Relaxed structures from a DFT study of these cases:
- P on Si's site with added H near the interface of HfO2/SiO2 on Si0.75Ge0.25(001) strained to Si
- P on Si's site near the interface of HfO2/SiO2 on Si0.75Ge0.25(001) strained to Si

They can include metastable forms and reference structures, such as a clean host or a free molecule. Learned potentials proposed many of the starting structures, and made any amorphous part.

A periodic cell (Ge22H4Hf33O130PSi99, net moment 1 μB), relaxed in HSE06:
289
Lattice="10.8885 0 0 0 10.8885 0 1.0626 -0.3853 38.1647" pbc="T T T"
O 2.841 2.763 0.115
Si 4.045 3.857 0.248
O 8.311 8.138 0.163
Si 9.476 9.269 0.224
Si 1.998 7.065 0.309
Si 4.065 9.394 0.304
Si 1.596 1.744 0.35
Si 7.203 6.986 0.423
Si 7.494 1.801 0.517
Si 9.129 3.564 0.518
Si 0.243 8.138 1.522
Ge 2.824 0.058 1.57
Si 5.671 2.774 1.637
Si 8.511 0.049 1.656
Si 3.066 5.509 1.653
Ge 5.582 8.181 1.652
Ge 0.061 2.751 1.784
Ge 8.297 5.39 1.757
Si 4.289 1.376 2.963
Ge 1.55 4.215 3.011
Si 9.806 6.79 2.98
Si 1.513 9.522 2.993
Ge 7.014 9.616 2.99
Si 4.329 6.805 3.13
Si 9.76 1.291 3.196
Si 6.909 4.094 3.157
Si 5.606 0.044 4.393
Ge 2.922 2.738 4.375
Si 8.341 2.717 4.443
Si 2.908 8.203 4.387
Ge 8.396 8.158 4.364
Si 0.253 -0.045 4.49
Si 0.193 5.508 4.451
Si 5.644 5.475 4.535
Si 1.579 1.37 5.826
Si 6.968 1.373 5.765
Si 4.251 4.106 5.797
Si 9.727 4.099 5.798
Si 7.035 6.833 5.845
Si 1.559 6.857 5.765
Si 9.735 9.52 5.788
Si 4.278 9.554 5.787
Ge 8.348 0.007 7.141
Si 2.96 0.047 7.184
Si 0.2 2.736 7.179
Ge 5.603 2.719 7.158
Ge 2.898 5.483 7.165
Si 8.402 5.475 7.188
Ge 11.062 8.149 7.181
Si 5.65 8.201 7.182
Si 9.718 1.369 8.538
Si 4.307 6.814 8.548
Si 4.288 1.375 8.607
Si 1.547 4.109 8.559
Ge 6.987 4.123 8.557
Si 9.719 6.8 8.61
Si 7.006 9.549 8.574
Ge 1.561 9.569 8.553
Si 5.683 0.032 9.947
Si 11.019 0.003 9.91
Si 2.947 2.803 9.913
Si 11.095 5.448 9.947
Si 5.618 5.476 9.949
Si 8.357 8.191 9.941
Ge 8.34 2.696 9.967
Ge 2.954 8.167 9.955
Si 1.538 1.401 11.117
Si 9.7 4.115 11.274
Si 1.552 6.803 11.325
Si 6.972 6.839 11.272
Si 4.369 9.552 11.282
Si 7.019 1.304 11.431
Si 4.271 4.163 11.371
Si 9.682 9.552 11.351
Ge 2.953 0.11 12.469
Ge 11.046 2.656 12.532
Si 11.083 8.18 12.644
P 5.653 2.711 12.718
Ge 8.314 5.47 12.651
Si 2.959 5.557 12.709
Ge 5.677 8.188 12.743
Si 8.344 -0.045 12.813
Si 1.644 9.589 13.842
Ge 1.545 4.081 13.867
Si 4.3 1.337 14.022
Si 9.727 6.844 14.041
Si 9.779 1.304 14.055
Si 6.953 4.071 14.095
Si 4.226 6.922 14.184
Ge 7.038 9.497 14.348
Si 2.661 2.529 15.19
Si 10.867 5.196 15.193
Si 0.572 0.176 15.262
Si 8.669 2.929 15.273
Si 3.261 8.797 15.323
Si 5.81 5.723 15.412
Si 5.069 10.439 15.36
Si 8.241 7.788 15.604
O 1.634 1.352 15.661
O 9.735 4.101 15.722
O 7.078 6.665 15.819
H 0.719 5.787 16.324
O 8.118 2.194 16.622
O 3.068 3.289 16.561
O 11.208 10.274 16.681
H 5.295 0.015 16.758
O 5.135 5.356 16.847
O 2.487 8.677 16.797
O 8.872 8.028 17.106
Si 1.279 9.373 17.65
Si 7.853 2.695 18.137
Si 2.584 3.369 18.1
O 6.454 3.505 18.086
O 1.063 3.968 18.207
O 10.044 5.902 18.169
Si 5.308 4.626 18.269
Si 9.788 7.49 18.341
O 11.213 8.252 18.319
O 9.221 3.459 18.595
O 2.657 1.893 18.725
O 3.814 4.208 18.771
Si 10.498 4.47 18.791
O 1.95 10.256 18.828
O 7.497 1.461 19.091
O 5.935 5.559 19.436
Si 2.05 0.749 19.67
O 9.031 7.749 19.779
O 11.436 1.253 20.044
O 6.66 10.064 20.127
Si 7.529 0.533 20.4
O 10.708 4.678 20.366
O 9.118 0.235 20.623
O 2.916 0.577 21.015
Si 6.374 5.178 20.952
Si 10.383 1.016 21.218
O 7.814 4.523 21.233
Si 9.196 7.978 21.378
Hf 5.992 8.786 21.451
O 5.267 4.158 21.588
O 6.369 6.649 21.654
O 7.054 1.209 21.778
O 3.24 5.758 21.829
O 10.353 8.935 21.782
Hf 9.703 4.45 21.982
O 4.148 8.224 22.038
O 10.024 2.399 22.06
O 9.309 6.56 22.217
O 7.847 8.545 22.191
O 2.845 3.146 22.327
O 1.553 7.702 22.314
Si 3.879 4.368 22.352
O 11.046 0.271 22.496
Si 3.013 7.187 22.533
O 5.415 10.249 22.732
Hf 3.126 1.034 22.926
O 11.268 4.797 23.305
Hf 0.697 9.231 23.294
O 2.594 9.957 23.44
Hf 7.571 6.626 23.479
Hf 6.573 0.845 23.674
O 4.881 1.927 23.727
O 1.58 1.818 23.88
O 3.834 4.597 24.006
O 6.463 5.003 23.985
Hf 10.432 1.539 24.111
O 8.847 4.858 24.101
O 8.399 1.977 24.159
O 3.346 7.208 24.204
O 5.876 7.601 24.202
Hf 1.837 3.827 24.335
Hf 4.441 9.191 24.286
O 11.456 7.824 24.823
Hf 10.418 6.027 24.887
O 8.72 7.431 24.937
O 10.638 10.608 24.896
O 6.216 10.152 25.049
O 3.707 0.325 25.23
Hf 7.491 3.601 25.175
Hf 5.036 5.913 25.15
O 10.999 3.059 25.419
O 1.369 5.479 25.612
O 6.566 1.674 25.679
Hf 4.529 2.181 25.863
O 2.707 3.003 26.05
O 5.577 4.002 26.091
Hf 2.151 7.31 26.172
O 3.704 8.768 26.185
O 6.692 6.264 26.489
O 3.748 6.02 26.669
O 8.607 9.759 26.678
O 9.781 5.991 26.763
Hf 6.824 -0.25 26.91
Hf 8.298 7.573 26.939
O 1.455 0.767 27.021
O 1.278 9.115 27.035
Hf 10.525 10.421 26.951
O 7.979 3.747 27.07
Hf 3.017 10.463 27.074
O 9.927 1.449 27.205
Hf 0.934 2.705 27.321
O 4.688 0.895 27.508
O 6.501 8.821 27.723
Hf 6.507 4.913 28.058
O 1.936 6.892 28.227
O 9.972 7.926 28.179
O 7.256 1.135 28.338
O 10.382 3.908 28.361
Hf 8.869 2.492 28.541
O 2.238 3.777 28.481
O 4.905 3.678 28.633
Hf 3.375 5.461 28.655
O 8.022 6.168 28.704
Hf 9.954 5.852 28.906
O 5.213 6.394 29.006
O 2.77 9.709 29.037
O 10.619 10.32 29.031
Hf 0.828 8.503 29.139
Hf 5.592 1.876 29.363
O 0.917 1.862 29.523
O 7.295 3.459 29.57
Hf 5.766 8.331 29.553
O 5.401 10.481 29.812
O 3.727 1.503 30.06
O 11.06 6.93 30.273
O 9.262 1.86 30.428
Hf 2.353 2.964 30.365
O 2.889 5.099 30.537
O 7.376 8.212 30.539
Hf 10.889 0.477 30.745
Hf 3.607 10.361 30.686
O 9.542 4.636 30.919
O 0.899 9.349 31.046
O 4.414 8.479 31.06
O 5.853 2.487 31.408
Hf 7.927 3.231 31.562
O 1.945 0.837 31.764
O 1.064 3.677 31.829
Si 10.583 4.485 32.134
Si 7.714 8.402 32.104
O 3.512 3.381 32.223
O 7.074 4.913 32.251
Hf 11.161 7.857 32.308
O 9.88 0.09 32.441
O 2.4 7.206 32.424
O 9.173 7.839 32.359
O 7.469 9.944 32.489
Hf 2.517 5.179 32.622
Si 4.829 2.591 32.677
O 7.817 1.699 32.797
O 11.242 5.803 32.776
O 6.51 7.582 32.919
O 3.213 9.832 32.864
O 4.249 1.112 33.041
Si 8.413 0.24 33.093
O 4.735 5.946 33.108
Hf 4.057 7.946 33.127
Si 2.742 0.466 33.154
O 9.777 3.576 33.244
Si 6.382 5.933 33.257
O 5.426 3.3 34.018
O 11.184 8.703 34.102
O 1.92 0.777 34.47
O 2.444 5.195 34.582
O 8.267 0.058 34.715
O 7.189 5.836 34.67
Si 9.986 3.421 34.904
O 3.423 7.601 34.982
O 11.511 2.872 35.248
O 8.798 2.486 35.433
O 9.629 4.895 35.445
O 9.265 7.449 35.417
O 3.487 2.517 35.502
Si 5.111 2.776 35.546
Si 10.758 8.124 35.537
Si 1.956 1.942 35.606
Si 8.487 6.047 35.634
Si 2.447 6.441 35.607
Si 7.808 1.228 35.728
O 6.198 1.553 35.67
O 11.831 6.971 35.889
O 5.44 3.76 36.805
O 10.812 9.19 36.792
O 1.867 1.244 37.062
O 2.849 5.87 37.077
O 7.868 5.981 37.131
O 8.115 0.771 37.236
H 5.78 9.585 37.265
H 10.68 3.61 37.361
O 4.008 7.92 37.996

A periodic cell (Ge22H5Hf33O130PSi99, charge -2), relaxed in r2SCAN:
290
Lattice="10.8885 0 0 0 10.8885 0 1.0626 -0.3853 38.1647" pbc="T T T"
O 2.819 2.793 0.063
O 8.292 8.153 0.111
Si 4.026 3.889 0.231
Si 9.456 9.29 0.212
Si 1.578 1.771 0.339
Si 1.981 7.084 0.31
Si 4.051 9.412 0.298
Si 7.186 7.003 0.415
Si 7.482 1.824 0.51
Si 9.119 3.586 0.508
Si 0.222 8.158 1.507
Ge 2.808 0.081 1.553
Si 8.501 0.072 1.64
Si 5.649 2.803 1.608
Si 3.055 5.532 1.644
Ge 5.572 8.203 1.64
Ge 8.278 5.41 1.745
Ge 0.051 2.775 1.775
Si 4.276 1.406 2.944
Ge 1.544 4.235 3.008
Si 9.79 6.807 2.968
Si 1.499 9.54 2.977
Ge 7.008 9.636 2.983
Si 6.884 4.11 3.143
Si 4.321 6.826 3.119
Si 9.755 1.306 3.182
Si 5.597 0.077 4.364
Si 8.322 2.723 4.407
Ge 2.913 2.752 4.368
Si 0.178 5.529 4.434
Si 2.898 8.22 4.363
Ge 8.391 8.174 4.357
Si 0.243 -0.031 4.469
Si 5.629 5.502 4.519
Si 1.544 6.878 5.748
Si 4.27 9.587 5.747
Si 1.561 1.382 5.813
Si 6.963 1.386 5.758
Si 4.245 4.126 5.788
Si 9.699 4.11 5.758
Si 7.019 6.855 5.834
Si 9.73 9.538 5.785
Ge 8.346 0.022 7.147
Ge 5.596 2.734 7.137
Si 11.034 2.739 7.135
Ge 2.886 5.508 7.144
Si 5.641 8.256 7.136
Si 2.958 0.067 7.153
Si 8.397 5.488 7.154
Ge 11.054 8.166 7.17
Si 1.479 4.12 8.49
Ge 6.985 4.138 8.533
Si 4.3 6.888 8.487
Ge 1.56 9.594 8.536
Si 4.282 1.388 8.582
Si 9.716 1.377 8.561
Si 9.706 6.806 8.587
Si 6.992 9.567 8.586
Si 2.877 2.806 9.813
Si 5.619 5.556 9.846
Si 11.041 0.009 9.924
Si 11.073 5.454 9.927
Ge 2.955 8.191 9.943
Si 8.36 8.189 9.938
Si 5.67 0.065 9.966
Ge 8.318 2.709 9.984
Si 1.579 1.396 11.142
Si 4.198 4.241 11.135
Si 9.72 4.098 11.284
Si 1.557 6.798 11.303
Si 6.977 6.822 11.272
Si 4.387 9.541 11.291
Si 9.74 9.498 11.352
Si 7.061 1.271 11.479
H 5.065 3.34 11.938
Ge 3.025 0.123 12.523
Ge 11.068 2.638 12.55
Ge 8.322 5.434 12.668
Si 2.974 5.53 12.65
Si 11.121 8.146 12.681
Si 8.405 -0.099 12.823
Ge 5.689 8.166 12.752
P 6.309 2.09 13.474
Ge 1.614 4.044 13.859
Si 1.684 9.574 13.872
Si 9.797 1.3 14.084
Si 9.766 6.782 14.081
Si 4.382 1.225 14.196
Si 7.075 4.06 14.243
Si 4.235 6.86 14.165
Ge 7.047 9.47 14.372
Si 2.713 2.501 15.224
Si 11.005 5.187 15.247
Si 0.598 0.167 15.287
Si 8.824 2.978 15.386
Si 5.828 5.705 15.442
Si 3.248 8.683 15.372
Si 5.049 10.267 15.493
Si 8.261 7.766 15.615
O 1.666 1.339 15.711
O 9.983 4.047 15.905
O 7.085 6.66 15.877
H 0.892 5.854 16.319
O 3.072 3.308 16.59
O 8.265 2.18 16.708
O 11.227 10.26 16.714
O 2.437 8.566 16.837
O 5.113 5.38 16.878
H 5.303 10.653 16.913
O 8.887 8.021 17.126
Si 1.278 9.343 17.687
O 6.512 3.541 18.048
Si 2.617 3.35 18.137
Si 7.895 2.704 18.187
O 10.072 5.892 18.173
O 1.1 3.953 18.282
Si 5.336 4.626 18.28
Si 9.783 7.475 18.368
O 11.19 8.267 18.405
O 2.704 1.863 18.741
O 9.248 3.458 18.719
O 3.859 4.174 18.814
Si 10.531 4.477 18.836
O 1.99 10.229 18.847
O 7.454 1.491 19.138
O 5.96 5.554 19.456
Si 2.093 0.723 19.694
O 8.993 7.699 19.8
O 0.589 1.244 20.056
O 6.678 10.047 20.136
Si 7.548 0.517 20.411
O 10.747 4.743 20.408
O 9.148 0.229 20.572
O 2.948 0.554 21.049
Si 6.389 5.167 20.973
Si 10.398 1.008 21.21
O 7.831 4.508 21.247
Si 9.195 7.963 21.391
Hf 5.997 8.78 21.471
O 5.284 4.138 21.603
O 6.383 6.638 21.677
O 10.37 8.924 21.741
O 7.112 1.172 21.811
O 3.251 5.73 21.843
O 10.033 2.395 22.047
Hf 9.718 4.441 21.999
O 4.141 8.205 22.015
O 7.858 8.548 22.216
O 2.852 3.12 22.333
O 9.322 6.558 22.253
O 1.546 7.671 22.314
Si 3.891 4.339 22.368
O 11.027 0.253 22.501
Si 3.014 7.166 22.532
O 5.415 10.241 22.733
Hf 3.16 1.022 22.974
O 11.284 4.788 23.317
Hf 0.691 9.213 23.284
O 2.58 9.932 23.441
Hf 7.575 6.622 23.502
Hf 6.604 0.822 23.701
O 4.944 1.943 23.714
O 1.572 1.793 23.895
O 3.844 4.566 24.029
O 6.457 4.996 23.988
Hf 10.427 1.519 24.119
O 8.848 4.852 24.12
O 8.408 1.979 24.163
O 3.345 7.192 24.205
O 5.873 7.603 24.197
Hf 1.842 3.799 24.348
Hf 4.43 9.19 24.295
O 11.454 7.814 24.82
Hf 10.423 6.016 24.897
O 8.722 7.446 24.949
O 10.629 10.585 24.9
O 6.198 10.13 25.067
O 3.704 0.33 25.19
Hf 7.482 3.589 25.175
Hf 5.029 5.918 25.153
O 10.983 3.056 25.424
O 1.371 5.47 25.63
O 6.575 1.663 25.706
Hf 4.511 2.196 25.833
O 2.684 3.009 26.092
O 5.575 4.014 26.115
Hf 2.14 7.309 26.18
O 3.702 8.756 26.194
O 6.685 6.278 26.483
O 3.746 6.019 26.677
O 8.576 9.775 26.688
O 9.786 5.995 26.773
Hf 6.76 -0.245 26.932
Hf 8.282 7.599 26.943
O 1.437 0.768 27.022
O 1.262 9.113 27.03
Hf 10.496 10.409 26.954
O 7.985 3.758 27.064
Hf 3.017 10.476 27.051
O 9.909 1.446 27.2
Hf 0.923 2.706 27.323
O 4.707 0.89 27.501
O 6.502 8.791 27.729
Hf 6.493 4.917 28.048
O 1.923 6.897 28.236
O 9.96 7.953 28.176
O 7.259 1.131 28.36
O 10.371 3.912 28.367
Hf 8.857 2.493 28.532
O 2.211 3.796 28.495
O 4.869 3.718 28.659
Hf 3.374 5.464 28.663
O 8.011 6.172 28.707
Hf 9.942 5.855 28.902
O 5.211 6.4 29.012
O 2.747 9.719 29.026
O 10.601 10.333 29.042
Hf 0.82 8.512 29.137
Hf 5.571 1.889 29.328
O 0.905 1.866 29.517
Hf 5.754 8.328 29.548
O 7.277 3.472 29.554
O 5.392 10.48 29.807
O 3.708 1.506 30.039
O 11.044 6.941 30.276
O 9.257 1.882 30.434
Hf 2.339 2.969 30.362
O 7.367 8.205 30.535
O 2.878 5.122 30.551
Hf 10.879 0.49 30.745
Hf 3.59 10.362 30.67
O 9.516 4.663 30.899
O 4.385 8.472 31.051
O 0.9 9.361 31.052
O 5.829 2.509 31.387
Hf 7.902 3.241 31.544
O 1.933 0.856 31.757
O 1.033 3.683 31.817
Si 10.552 4.498 32.118
Si 7.692 8.405 32.103
O 3.482 3.379 32.23
O 7.053 4.932 32.226
Hf 11.144 7.868 32.302
O 9.859 0.099 32.441
O 2.369 7.212 32.423
O 9.151 7.842 32.37
O 7.443 9.952 32.477
Hf 2.488 5.181 32.621
Si 4.817 2.602 32.666
O 7.78 1.707 32.783
O 11.212 5.81 32.781
O 6.479 7.592 32.918
O 3.194 9.838 32.859
O 4.247 1.116 33.035
Si 8.386 0.251 33.085
Si 2.733 0.477 33.145
O 4.704 5.943 33.096
Hf 4.032 7.951 33.118
O 9.732 3.585 33.219
Si 6.354 5.936 33.246
O 5.422 3.322 34.001
O 11.171 8.727 34.09
O 1.905 0.785 34.46
O 2.424 5.194 34.583
O 8.238 0.07 34.708
O 7.165 5.835 34.657
Si 9.954 3.435 34.883
O 3.395 7.607 34.974
O 11.484 2.886 35.208
O 8.76 2.508 35.414
O 9.615 4.917 35.418
O 9.235 7.47 35.39
O 3.464 2.547 35.468
Si 5.091 2.804 35.533
Si 10.733 8.142 35.524
Si 1.934 1.964 35.588
Si 8.465 6.062 35.622
Si 2.418 6.446 35.607
Si 7.779 1.241 35.726
O 6.167 1.568 35.661
O 11.794 6.972 35.866
O 5.422 3.802 36.778
O 10.797 9.213 36.77
O 1.84 1.273 37.045
O 2.822 5.88 37.075
O 7.848 5.99 37.118
O 8.099 0.778 37.225
H 10.674 3.632 37.349
H 5.765 9.595 37.25
O 3.996 7.933 37.973

A periodic cell (Ge22H5Hf33O130PSi99), relaxed in r2SCAN:
290
Lattice="10.8885 0 0 0 10.8885 0 1.0626 -0.3853 38.1647" pbc="T T T"
O 2.856 2.755 0.078
O 8.325 8.123 0.127
Si 4.061 3.854 0.221
Si 9.488 9.261 0.2
Si 1.606 1.741 0.325
Si 2.01 7.049 0.289
Si 4.083 9.378 0.27
Si 7.216 6.971 0.401
Si 7.518 1.792 0.478
Si 9.158 3.562 0.478
Ge 2.841 0.045 1.532
Si 0.258 8.129 1.494
Si 8.527 0.043 1.631
Si 5.694 2.759 1.599
Si 3.081 5.498 1.633
Ge 5.599 8.172 1.625
Ge 8.316 5.377 1.728
Ge 0.079 2.746 1.762
Si 4.313 1.36 2.928
Ge 1.571 4.202 2.991
Si 9.824 6.777 2.954
Si 1.537 9.51 2.962
Ge 7.034 9.603 2.963
Si 6.933 4.071 3.125
Si 4.348 6.796 3.103
Si 9.781 1.282 3.169
Ge 2.954 2.727 4.34
Ge 8.416 8.146 4.337
Si 5.628 0.026 4.369
Si 8.365 2.7 4.426
Si 0.216 5.498 4.431
Si 2.925 8.188 4.365
Si 5.661 5.449 4.495
Si 0.277 10.832 4.459
Si 6.989 1.356 5.747
Si 1.617 1.359 5.781
Si 4.268 4.095 5.78
Si 9.757 4.084 5.78
Si 1.58 6.843 5.755
Si 7.053 6.8 5.797
Si 4.302 9.53 5.766
Si 9.759 9.505 5.759
Ge 8.376 -0.013 7.117
Si 0.26 2.728 7.145
Ge 5.622 2.708 7.137
Si 5.664 8.141 7.143
Si 2.982 0.038 7.154
Ge 2.918 5.47 7.165
Si 8.417 5.46 7.161
Ge 11.082 8.139 7.167
Si 9.787 1.356 8.479
Ge 7.008 4.107 8.533
Si 7.031 9.474 8.502
Ge 1.591 9.56 8.529
Si 4.309 1.361 8.582
Si 1.574 4.099 8.575
Si 4.324 6.791 8.566
Si 9.735 6.78 8.588
Si 5.705 -0.052 9.841
Si 11.06 -0.004 9.896
Ge 8.417 2.686 9.877
Si 2.987 2.784 9.941
Si 8.377 8.168 9.931
Si 5.649 5.438 9.976
Si 11.095 5.444 9.959
Ge 2.963 8.171 9.96
Si 1.548 1.403 11.136
Si 7.106 1.213 11.202
Si 9.691 4.097 11.278
Si 6.984 6.84 11.287
Si 1.512 6.854 11.335
Si 9.707 9.543 11.335
Si 4.391 9.562 11.273
Si 4.252 4.19 11.44
H 6.206 2.103 11.974
Ge 2.993 0.136 12.486
Ge 11.045 2.662 12.556
Si 8.344 -0.033 12.747
Ge 8.305 5.461 12.682
Si 2.903 5.608 12.731
Si 11.075 8.219 12.708
Ge 5.679 8.197 12.754
P 5.015 3.366 13.449
Ge 1.529 4.094 13.896
Si 1.649 9.664 13.889
Si 9.724 1.316 14.048
Si 4.192 1.371 14.149
Si 9.693 6.862 14.091
Si 4.221 6.944 14.202
Si 6.941 4.207 14.253
Ge 7.044 9.562 14.32
Si 10.858 5.212 15.23
Si 0.489 0.202 15.326
Si 2.535 2.512 15.291
Si 8.654 2.95 15.318
Si 3.262 8.821 15.356
Si 5.085 10.466 15.399
Si 5.837 5.864 15.524
Si 8.238 7.901 15.656
O 1.397 1.464 15.841
O 9.74 4.107 15.783
O 6.977 6.934 16.01
H 0.735 5.805 16.346
O 3.022 3.328 16.607
O 8.133 2.183 16.665
O 11.156 10.211 16.701
H 5.351 0 16.804
O 2.482 8.677 16.827
O 5.08 5.464 16.912
O 8.939 8.134 17.127
Si 1.269 9.366 17.683
O 6.43 3.556 18.035
Si 7.818 2.727 18.16
Si 2.561 3.404 18.152
O 10.001 5.925 18.164
O 1.032 3.988 18.254
Si 5.283 4.67 18.294
Si 9.791 7.519 18.372
O 11.24 8.242 18.403
O 9.184 3.487 18.644
O 2.666 1.928 18.779
O 3.796 4.245 18.819
Si 10.463 4.503 18.814
O 1.946 10.29 18.826
O 7.421 1.517 19.132
O 5.942 5.573 19.467
Si 2.044 0.767 19.694
O 8.998 7.758 19.796
O 11.427 1.276 20.056
O 6.642 10.081 20.146
Si 7.505 0.558 20.417
O 10.687 4.744 20.386
O 9.1 0.264 20.607
O 2.901 0.565 21.045
Si 6.371 5.186 20.981
Si 10.366 1.034 21.224
O 7.812 4.525 21.257
Si 9.182 7.996 21.393
Hf 5.982 8.802 21.473
O 5.266 4.152 21.603
O 6.368 6.661 21.68
O 7.049 1.222 21.809
O 3.235 5.755 21.827
O 10.352 8.957 21.756
Hf 9.697 4.463 22.003
O 4.133 8.228 22.047
O 10.013 2.418 22.07
O 9.303 6.583 22.243
O 7.839 8.576 22.218
O 2.833 3.138 22.331
O 1.533 7.695 22.316
Si 3.87 4.362 22.356
O 11.021 0.28 22.504
Si 2.997 7.182 22.534
O 5.376 10.276 22.739
Hf 3.131 1.029 22.953
O 11.279 4.814 23.311
Hf 0.678 9.232 23.292
Hf 7.567 6.637 23.499
O 2.569 9.951 23.456
Hf 6.562 0.848 23.698
O 4.886 1.955 23.749
O 1.574 1.807 23.899
O 3.823 4.597 24.013
O 6.456 5.006 23.98
Hf 10.418 1.534 24.126
O 8.846 4.863 24.116
O 8.393 1.978 24.169
O 3.332 7.203 24.209
O 5.865 7.613 24.208
Hf 1.83 3.823 24.337
Hf 4.424 9.19 24.29
O 11.449 7.823 24.825
Hf 10.417 6.029 24.899
O 10.621 10.594 24.898
O 8.719 7.45 24.952
Hf 5.026 5.918 25.145
O 6.208 10.142 25.052
O 3.704 0.33 25.221
Hf 7.488 3.603 25.174
O 10.985 3.07 25.422
O 1.367 5.474 25.632
O 6.566 1.666 25.709
Hf 4.528 2.192 25.886
O 2.703 3.004 26.061
O 5.574 4.005 26.09
Hf 2.144 7.31 26.172
O 3.704 8.765 26.193
O 6.689 6.261 26.483
O 3.747 6.016 26.669
O 8.59 9.761 26.686
O 9.776 5.986 26.772
Hf 6.804 -0.255 26.918
Hf 8.285 7.578 26.947
O 1.443 0.766 27.009
O 1.268 9.11 27.031
Hf 10.509 10.41 26.952
O 7.984 3.747 27.065
Hf 3.008 10.465 27.067
O 9.912 1.443 27.191
Hf 0.927 2.705 27.318
O 4.681 0.878 27.514
O 6.482 8.803 27.715
Hf 6.498 4.904 28.051
O 1.933 6.894 28.233
O 9.96 7.935 28.183
O 7.256 1.121 28.35
O 10.378 3.903 28.361
Hf 8.865 2.484 28.536
O 2.23 3.78 28.479
O 4.894 3.653 28.61
Hf 3.366 5.461 28.652
O 8.01 6.161 28.71
Hf 9.942 5.843 28.912
O 5.212 6.375 29.006
O 2.759 9.709 29.028
O 10.608 10.323 29.035
Hf 0.822 8.5 29.138
Hf 5.588 1.868 29.362
O 0.914 1.856 29.505
Hf 5.756 8.313 29.547
O 7.288 3.457 29.561
O 5.401 10.469 29.817
O 3.72 1.492 30.054
O 11.058 6.923 30.274
O 9.267 1.869 30.43
Hf 2.349 2.955 30.357
O 2.898 5.098 30.539
O 7.373 8.187 30.524
Hf 10.89 0.478 30.743
Hf 3.599 10.348 30.678
O 9.527 4.653 30.893
O 4.393 8.454 31.045
O 0.907 9.348 31.046
O 5.842 2.49 31.394
Hf 7.919 3.229 31.551
O 1.938 0.842 31.758
O 1.045 3.673 31.807
Si 10.566 4.488 32.111
Si 7.7 8.389 32.093
O 3.492 3.364 32.228
O 7.063 4.915 32.224
Hf 11.153 7.853 32.298
O 9.87 0.079 32.432
O 2.382 7.196 32.416
O 9.161 7.829 32.362
O 7.45 9.938 32.46
Hf 2.502 5.168 32.614
Si 4.823 2.585 32.669
O 7.794 1.691 32.785
O 11.223 5.797 32.779
O 6.489 7.577 32.91
O 3.202 9.821 32.856
O 4.254 1.1 33.038
Si 8.396 0.23 33.073
Si 2.74 0.459 33.145
O 4.714 5.927 33.094
Hf 4.043 7.934 33.116
O 9.745 3.568 33.208
Si 6.364 5.923 33.241
O 5.435 3.303 34.001
O 11.191 8.705 34.089
O 1.917 0.764 34.464
O 2.429 5.168 34.575
O 8.252 0.041 34.696
O 7.177 5.821 34.653
Si 9.97 3.414 34.869
O 3.405 7.584 34.972
O 11.499 2.868 35.205
O 8.78 2.484 35.41
O 9.629 4.894 35.411
O 9.252 7.45 35.393
O 3.481 2.528 35.478
Si 5.109 2.78 35.528
Si 10.751 8.118 35.518
Si 1.949 1.948 35.582
Si 8.481 6.041 35.609
Si 2.43 6.42 35.596
Si 7.797 1.216 35.706
O 6.185 1.545 35.663
O 11.811 6.951 35.879
O 5.447 3.775 36.778
O 10.815 9.193 36.767
O 1.857 1.258 37.045
O 2.842 5.844 37.063
O 7.87 5.964 37.112
O 8.126 0.746 37.207
H 5.799 9.563 37.227
H 10.724 3.617 37.329
O 4.032 7.894 37.96
